Relaxed surfaces of Bi2Pb2Te5 (P-3m1)

Miller indices refer to the conventional cell with roughly a = 4.4 Å, c = 17.4 Å. A slab's termination, or an adsorbate's site, needn't be the most stable one. Unless it was free, the lattice is the bulk crystal's, which may come from another functional.

A (0001) slab (Bi2Pb2Te5), relaxed in r2SCAN+rVV10:
9
Lattice="4.4757 0 0 -2.2378 3.876 0 0 0 29.5164" pbc="T T F"
Te 2.238 1.292 7.236
Bi 0 0 8.879
Te 0 2.584 10.906
Pb 2.238 1.292 12.813
Te 0 0 14.758
Pb 0 2.584 16.703
Te 2.238 1.292 18.611
Bi 0 0 20.637
Te 0 2.584 22.28
